Relaxed structures from a DFT study of the gas-phase ligand exchange NiCl2 + BH3 → NiHCl + BH2Cl

They can include metastable forms and fragments. Learned potentials proposed many of the starting structures.

An intermediate (1 B, 2 Cl, 3 H and 1 Ni atoms, triplet), relaxed in ωB97X-D3(BJ):
7
pbc="F F F"
Ni -0.411 0.039 0.964
Cl -1.243 0.239 2.869
Cl 0.398 -1.761 -0.349
B 0.361 0.067 -0.879
H 0.984 0.667 0.064
H 0.774 0.345 -1.956
H -0.863 0.404 -0.713
